Relaxed structures from a DFT study of these cases:
- an inhibitor layer of (dimethylamino)trimethylsilane (bound by SiMe3(NMe2) → SiC3H9* + C2H6N*) on Mo(110), with half a layer of O in threefold hollows (2×1)
- a full inhibitor layer of (dimethylamino)trimethylsilane (bound by SiMe3(NMe2) → SiC3H9* + C2H6N*) on Mo(110), with half a layer of O in threefold hollows (2×1)

They can include metastable forms and reference structures, such as a clean host or a free molecule. Learned potentials proposed many of the starting structures, and made any amorphous part.

A slab (C15H45Mo104N3O13Si3), relaxed in r2SCAN+rVV10 with the first 52 atoms held:
183
Lattice="13.7045 0 0 -5.4097 13.2607 0 0 0 25" pbc="T T F"
Mo 2.164 0.51 6
Mo 9.016 0.51 6
Mo -0.361 1.53 6
Mo 6.492 1.53 6
Mo 3.967 2.55 6
Mo 10.819 2.55 6
Mo 1.443 3.57 6
Mo 8.295 3.57 6
Mo -1.082 4.59 6
Mo 5.77 4.59 6
Mo 3.246 5.61 6
Mo 10.098 5.61 6
Mo 0.721 6.63 6
Mo 7.573 6.63 6
Mo -1.803 7.65 6
Mo 5.049 7.65 6
Mo 2.525 8.671 6
Mo 9.377 8.671 6
Mo 0 9.691 6
Mo 6.852 9.691 6
Mo -2.525 10.711 6
Mo 4.328 10.711 6
Mo 1.803 11.731 6
Mo 8.655 11.731 6
Mo -0.721 12.751 6
Mo 6.131 12.751 6
Mo 0 0 8.223
Mo 6.852 0 8.223
Mo 4.328 1.02 8.223
Mo 11.18 1.02 8.223
Mo 1.803 2.04 8.223
Mo 8.655 2.04 8.223
Mo -0.721 3.06 8.223
Mo 6.131 3.06 8.223
Mo 3.606 4.08 8.223
Mo 10.459 4.08 8.223
Mo 1.082 5.1 8.223
Mo 7.934 5.1 8.223
Mo -1.443 6.12 8.223
Mo 5.41 6.12 8.223
Mo 2.885 7.14 8.223
Mo 9.737 7.14 8.223
Mo 0.361 8.161 8.223
Mo 7.213 8.161 8.223
Mo -2.164 9.181 8.223
Mo 4.688 9.181 8.223
Mo 2.164 10.201 8.223
Mo 9.016 10.201 8.223
Mo -0.361 11.221 8.223
Mo 6.492 11.221 8.223
Mo -2.885 12.241 8.223
Mo 3.967 12.241 8.223
Mo 2.185 0.515 10.419
Mo -0.324 1.549 10.424
Mo 5.77 4.594 10.432
Mo 0.745 6.645 10.418
Mo -1.782 7.654 10.426
Mo 6.884 9.686 10.436
Mo 4.355 10.717 10.388
Mo 1.818 11.733 10.408
Mo -0.705 12.748 10.42
Mo 9.027 0.502 10.477
Mo 6.513 1.526 10.477
Mo 3.957 2.534 10.485
Mo 10.831 2.566 10.484
Mo 1.455 3.572 10.484
Mo 8.336 3.569 10.456
Mo -1.085 4.59 10.496
Mo 3.271 5.609 10.47
Mo 10.117 5.613 10.478
Mo 7.566 6.619 10.487
Mo 5.074 7.662 10.464
Mo 2.525 8.669 10.474
Mo 9.367 8.678 10.454
Mo 0.012 9.683 10.472
Mo -2.534 10.706 10.478
Mo 8.663 11.742 10.451
Mo 6.142 12.756 10.461
Mo 0.169 0.013 12.591
Mo 11.339 1.048 12.621
Mo 6.181 3.055 12.596
Mo 1.188 5.17 12.64
Mo -1.253 6.132 12.608
Mo 9.884 7.125 12.582
Mo 4.793 9.2 12.572
Mo 2.312 10.235 12.576
Mo -0.235 11.233 12.589
Mo 6.445 11.244 12.626
Mo -2.773 12.205 12.6
Mo 3.896 12.252 12.642
Mo 6.8 0.001 12.661
Mo 4.274 1.009 12.667
Mo 1.792 1.967 12.744
Mo 8.762 2.103 12.744
Mo -0.695 3.11 12.695
Mo 3.695 4.151 12.666
Mo 7.91 5.124 12.651
Mo 2.835 7.246 12.659
Mo 0.317 8.178 12.72
Mo -2.216 9.19 12.672
Mo 5.357 6.079 12.757
Mo 7.292 8.181 12.762
Mo 8.932 10.168 12.784
Mo 10.454 4.03 12.873
O 8.399 0.382 13.834
O 5.914 1.412 13.797
O 0.996 3.513 13.837
O 9.506 5.586 13.833
O 4.467 7.669 13.813
O -0.591 9.662 13.795
O -3.075 10.631 13.837
O 8.037 11.755 13.803
O 5.531 12.633 13.766
O 6.994 6.468 13.885
O -1.579 4.552 14.187
O 1.823 8.729 14.165
O 3.134 1.66 14.368
N 4.587 4.887 14.471
N 8.163 9.056 14.523
N 9.656 2.817 14.561
H 6.423 3.807 14.575
H 11.456 1.672 14.737
H 10.012 8.036 14.764
H 6.363 10.13 14.948
H 2.991 6.155 15.048
C 5.578 4.126 15.209
H 8.272 4.272 15.235
H 0.517 6.586 15.229
C 10.485 1.833 15.251
H 1.62 11.766 15.342
H 9.971 0.877 15.366
C 9.14 8.362 15.352
C 3.786 5.56 15.49
C 7.179 9.614 15.462
H -3.837 12.256 15.54
C 8.713 3.333 15.561
H 3.296 11.248 15.554
H -0.833 12.421 15.639
H 5.155 3.232 15.675
H 0.564 0.419 15.763
H 7.922 2.6 15.767
Si -1.207 4.846 15.816
H 1.22 5.064 15.785
H 8.699 7.473 15.817
Si 1.746 9.285 15.775
Si 2.989 1.03 15.909
C 0.402 5.765 15.94
C 2.267 11.074 15.884
H 6.061 4.753 15.971
H 4.428 6.227 16.073
H -0.549 8.32 16.129
H 6.736 8.804 16.055
H 9.534 9.03 16.128
H 7.658 10.336 16.134
C -3.92 13.196 16.087
H 5.431 0.601 16.191
H 10.768 2.198 16.237
H -0.506 2.473 16.25
H 3.335 4.829 16.167
H -2.462 6.917 16.245
C 4.51 0.027 16.305
H 10.149 5.541 16.295
H 3.96 8.352 16.368
H -0.531 10.056 16.365
H 9.239 3.527 16.504
C 0.04 9.142 16.53
C 11.147 5.878 16.567
H 2.056 3.146 16.777
C -0.875 3.312 16.841
C 2.971 8.363 16.83
H 2.215 11.348 16.945
H 0.49 6.177 16.95
C 2.793 2.426 17.136
H 2.677 7.338 17.051
H -4.034 12.951 17.149
H 3.723 2.957 17.344
H -0.956 12.913 17.332
H 11.987 2.976 17.444
H -0.078 3.587 17.538
H 0.147 8.988 17.609
H 11.246 5.861 17.657
H 3.044 8.899 17.781
H 2.424 2.022 18.083

A slab (Mo104O13), relaxed in r2SCAN+rVV10 with the first 52 atoms held:
117
Lattice="13.7045 0 0 -5.4097 13.2607 0 0 0 25" pbc="T T F"
Mo 2.164 0.51 6
Mo 9.016 0.51 6
Mo -0.361 1.53 6
Mo 6.492 1.53 6
Mo 3.967 2.55 6
Mo 10.819 2.55 6
Mo 1.443 3.57 6
Mo 8.295 3.57 6
Mo -1.082 4.59 6
Mo 5.77 4.59 6
Mo 3.246 5.61 6
Mo 10.098 5.61 6
Mo 0.721 6.63 6
Mo 7.573 6.63 6
Mo -1.803 7.65 6
Mo 5.049 7.65 6
Mo 2.525 8.671 6
Mo 9.377 8.671 6
Mo 0 9.691 6
Mo 6.852 9.691 6
Mo -2.525 10.711 6
Mo 4.328 10.711 6
Mo 1.803 11.731 6
Mo 8.655 11.731 6
Mo -0.721 12.751 6
Mo 6.131 12.751 6
Mo 0 0 8.223
Mo 6.852 0 8.223
Mo 4.328 1.02 8.223
Mo 11.18 1.02 8.223
Mo 1.803 2.04 8.223
Mo 8.655 2.04 8.223
Mo -0.721 3.06 8.223
Mo 6.131 3.06 8.223
Mo 3.606 4.08 8.223
Mo 10.459 4.08 8.223
Mo 1.082 5.1 8.223
Mo 7.934 5.1 8.223
Mo -1.443 6.12 8.223
Mo 5.41 6.12 8.223
Mo 2.885 7.14 8.223
Mo 9.737 7.14 8.223
Mo 0.361 8.161 8.223
Mo 7.213 8.161 8.223
Mo -2.164 9.181 8.223
Mo 4.688 9.181 8.223
Mo 2.164 10.201 8.223
Mo 9.016 10.201 8.223
Mo -0.361 11.221 8.223
Mo 6.492 11.221 8.223
Mo -2.885 12.241 8.223
Mo 3.967 12.241 8.223
Mo 2.187 0.514 10.432
Mo -0.338 1.535 10.432
Mo 10.842 2.555 10.432
Mo 8.318 3.575 10.432
Mo 5.794 4.595 10.432
Mo 3.269 5.615 10.432
Mo 0.745 6.635 10.433
Mo -1.779 7.655 10.432
Mo 9.4 8.675 10.432
Mo 6.876 9.695 10.432
Mo 4.351 10.715 10.432
Mo 1.826 11.736 10.432
Mo -0.698 12.756 10.432
Mo 9.028 0.51 10.485
Mo 6.504 1.531 10.485
Mo 3.979 2.55 10.485
Mo 1.455 3.57 10.485
Mo -1.07 4.59 10.485
Mo 10.11 5.611 10.484
Mo 7.586 6.63 10.485
Mo 5.061 7.65 10.485
Mo 2.536 8.671 10.485
Mo 0.012 9.691 10.485
Mo -2.512 10.71 10.485
Mo 8.668 11.731 10.485
Mo 6.143 12.751 10.485
Mo 0.133 0.028 12.634
Mo 11.313 1.049 12.633
Mo 8.788 2.067 12.635
Mo 6.263 3.089 12.633
Mo 3.739 4.108 12.634
Mo 1.216 5.127 12.633
Mo -1.309 6.147 12.634
Mo 9.871 7.169 12.633
Mo 7.346 8.188 12.634
Mo 4.823 9.208 12.633
Mo 2.298 10.228 12.634
Mo -0.227 11.248 12.634
Mo -2.751 12.268 12.635
Mo 6.815 0.003 12.698
Mo 4.293 1.024 12.699
Mo 1.767 2.043 12.698
Mo -0.757 3.063 12.698
Mo 10.422 4.083 12.699
Mo 7.899 5.104 12.697
Mo 5.374 6.124 12.699
Mo 2.85 7.145 12.699
Mo 0.324 8.164 12.698
Mo -2.2 9.184 12.698
Mo 8.98 10.204 12.698
Mo 6.456 11.224 12.698
Mo 3.931 12.244 12.699
O 8.478 0.457 13.81
O 5.955 1.478 13.81
O 3.428 2.497 13.811
O 0.905 3.517 13.81
O -1.62 4.536 13.81
O 9.561 5.557 13.81
O 7.036 6.577 13.81
O 4.512 7.597 13.811
O 1.987 8.617 13.811
O -0.538 9.637 13.811
O -3.062 10.657 13.811
O 8.118 11.677 13.81
O 5.593 12.698 13.81

A slab (C5H15Mo104NO13Si), relaxed in r2SCAN+rVV10 with the first 52 atoms held:
139
Lattice="13.7045 0 0 -5.4097 13.2607 0 0 0 25" pbc="T T F"
Mo 2.164 0.51 6
Mo 9.016 0.51 6
Mo -0.361 1.53 6
Mo 6.492 1.53 6
Mo 3.967 2.55 6
Mo 10.819 2.55 6
Mo 1.443 3.57 6
Mo 8.295 3.57 6
Mo -1.082 4.59 6
Mo 5.77 4.59 6
Mo 3.246 5.61 6
Mo 10.098 5.61 6
Mo 0.721 6.63 6
Mo 7.573 6.63 6
Mo -1.803 7.65 6
Mo 5.049 7.65 6
Mo 2.525 8.671 6
Mo 9.377 8.671 6
Mo 0 9.691 6
Mo 6.852 9.691 6
Mo -2.525 10.711 6
Mo 4.328 10.711 6
Mo 1.803 11.731 6
Mo 8.655 11.731 6
Mo -0.721 12.751 6
Mo 6.131 12.751 6
Mo 0 0 8.223
Mo 6.852 0 8.223
Mo 4.328 1.02 8.223
Mo 11.18 1.02 8.223
Mo 1.803 2.04 8.223
Mo 8.655 2.04 8.223
Mo -0.721 3.06 8.223
Mo 6.131 3.06 8.223
Mo 3.606 4.08 8.223
Mo 10.459 4.08 8.223
Mo 1.082 5.1 8.223
Mo 7.934 5.1 8.223
Mo -1.443 6.12 8.223
Mo 5.41 6.12 8.223
Mo 2.885 7.14 8.223
Mo 9.737 7.14 8.223
Mo 0.361 8.161 8.223
Mo 7.213 8.161 8.223
Mo -2.164 9.181 8.223
Mo 4.688 9.181 8.223
Mo 2.164 10.201 8.223
Mo 9.016 10.201 8.223
Mo -0.361 11.221 8.223
Mo 6.492 11.221 8.223
Mo -2.885 12.241 8.223
Mo 3.967 12.241 8.223
Mo 2.187 0.514 10.428
Mo -0.34 1.545 10.427
Mo 10.841 2.555 10.429
Mo 8.322 3.565 10.428
Mo 5.793 4.59 10.425
Mo 3.272 5.606 10.427
Mo 0.751 6.635 10.432
Mo -1.776 7.657 10.421
Mo 4.354 10.713 10.417
Mo 1.823 11.731 10.436
Mo -0.704 12.754 10.433
Mo 9.026 0.508 10.48
Mo 6.5 1.527 10.483
Mo 3.978 2.545 10.48
Mo 1.454 3.57 10.486
Mo -1.069 4.594 10.481
Mo 10.112 5.609 10.476
Mo 7.581 6.618 10.494
Mo 5.08 7.647 10.485
Mo 2.534 8.669 10.491
Mo 9.375 8.679 10.462
Mo 0.016 9.685 10.484
Mo 6.887 9.693 10.453
Mo -2.527 10.712 10.486
Mo 8.668 11.748 10.469
Mo 6.139 12.754 10.477
Mo 0.145 0.02 12.608
Mo 11.299 1.053 12.632
Mo 8.79 2.058 12.628
Mo 6.251 3.087 12.624
Mo 3.743 4.106 12.628
Mo 1.225 5.133 12.649
Mo -1.289 6.148 12.626
Mo 9.891 7.147 12.602
Mo 4.808 9.201 12.616
Mo 2.334 10.23 12.612
Mo -0.236 11.258 12.626
Mo -2.765 12.247 12.639
Mo 6.798 0.006 12.701
Mo 4.286 1.027 12.693
Mo 1.765 2.048 12.695
Mo -0.756 3.067 12.693
Mo 10.426 4.074 12.691
Mo 7.888 5.104 12.687
Mo 5.384 6.127 12.695
Mo 2.858 7.15 12.685
Mo 0.335 8.165 12.697
Mo -2.185 9.193 12.674
Mo 6.459 11.26 12.665
Mo 3.91 12.237 12.69
Mo 7.318 8.2 12.774
Mo 8.958 10.178 12.796
O 8.459 0.45 13.812
O 5.945 1.483 13.811
O 3.42 2.495 13.811
O 0.899 3.52 13.818
O -1.624 4.548 13.808
O 9.546 5.518 13.798
O 4.499 7.588 13.815
O -0.548 9.637 13.808
O -3.039 10.641 13.837
O 8.072 11.754 13.831
O 5.558 12.703 13.804
O 6.998 6.487 13.88
O 1.912 8.596 14.066
N 8.227 9.028 14.527
H 10.088 7.986 14.716
H 6.455 10.119 15.012
C 9.212 8.292 15.317
C 7.264 9.571 15.5
H 8.774 7.391 15.757
Si 1.765 8.66 15.772
H 2.255 11.091 15.836
H 0.495 6.529 15.894
H -0.604 7.919 15.859
H 0.51 10.797 15.887
H 6.817 8.749 16.07
H 9.626 8.933 16.104
H 3.578 7.024 16.247
C 0.348 7.553 16.249
H 7.767 10.26 16.186
C 1.477 10.435 16.239
H 4.194 8.674 16.263
C 3.342 8.049 16.537
H 0.27 7.51 17.339
H 1.502 10.536 17.328
H 3.234 8.081 17.625
